Relaxed structures: Ag5FBr4

In Ag5FBr4, every Br atom was replaced by Cl or I. Each began in the structure of Ag5FBr4, and the atoms and the lattice relaxed within its symmetry.

Ag5FBr4 (I4/mmm), unstable to distortion according to a learned potential, relaxed in r2SCAN (VASP):
{"group": "I4/mmm", "cell": {"a": 9.307, "c": 5.474}, "sites": [["Ag", "2a", 0, 0, 0], ["Ag", "8j", 0, 0.2628, 0.5], ["Br", "8i", 0, 0.2941, 0], ["F", "2b", 0, 0, 0.5]]}

Ag5FBr4 (I4/mmm), unstable to distortion according to a learned potential, relaxed in WC (SIESTA):
{"group": "I4/mmm", "cell": {"a": 9.076, "c": 5.42}, "sites": [["Ag", "2a", 0, 0, 0], ["Ag", "8j", 0, 0.2613, 0.5], ["Br", "8i", 0, 0.2979, 0], ["F", "2b", 0, 0, 0.5]]}

Ag5FCl4 (I4/mmm), unstable to distortion according to a learned potential, relaxed in r2SCAN (VASP):
{"group": "I4/mmm", "cell": {"a": 8.998, "c": 5.265}, "sites": [["Ag", "2a", 0, 0, 0], ["Ag", "8j", 0, 0.2705, 0.5], ["Cl", "8i", 0, 0.2934, 0], ["F", "2b", 0, 0, 0.5]]}

Ag5FCl4 (I4/mmm), unstable to distortion according to a learned potential, relaxed in WC (SIESTA):
{"group": "I4/mmm", "cell": {"a": 8.792, "c": 5.222}, "sites": [["Ag", "2a", 0, 0, 0], ["Ag", "8j", 0, 0.2697, 0.5], ["Cl", "8i", 0, 0.2966, 0], ["F", "2b", 0, 0, 0.5]]}

Ag5FI4 (I4/mmm), unstable to distortion according to a learned potential, relaxed in r2SCAN (VASP):
{"group": "I4/mmm", "cell": {"a": 9.909, "c": 5.657}, "sites": [["Ag", "2a", 0, 0, 0], ["Ag", "8j", 0, 0.2505, 0.5], ["F", "2b", 0, 0, 0.5], ["I", "8i", 0, 0.2922, 0]]}

Ag5FI4 (I4/mmm), unstable to distortion according to a learned potential, relaxed in WC (SIESTA):
{"group": "I4/mmm", "cell": {"a": 9.526, "c": 5.678}, "sites": [["Ag", "2a", 0, 0, 0], ["Ag", "8j", 0, 0.2529, 0.5], ["F", "2b", 0, 0, 0.5], ["I", "8i", 0, 0.297, 0]]}

Ag5FCl4 (I4/mmm), held on the lattice of Ag5FBr4, relaxed in r2SCAN (VASP):
{"group": "I4/mmm", "cell": {"a": 9.309, "c": 5.473}, "sites": [["Ag", "2a", 0, 0, 0], ["Ag", "8j", 0, 0.2735, 0.5], ["Cl", "8i", 0, 0.2927, 0], ["F", "2b", 0, 0, 0.5]]}

Ag5FCl4 (I4/mmm), held on the lattice of Ag5FBr4, relaxed in WC (SIESTA):
{"group": "I4/mmm", "cell": {"a": 9.075, "c": 5.42}, "sites": [["Ag", "2a", 0, 0, 0], ["Ag", "8j", 0, 0.2714, 0.5], ["Cl", "8i", 0, 0.2964, 0], ["F", "2b", 0, 0, 0.5]]}
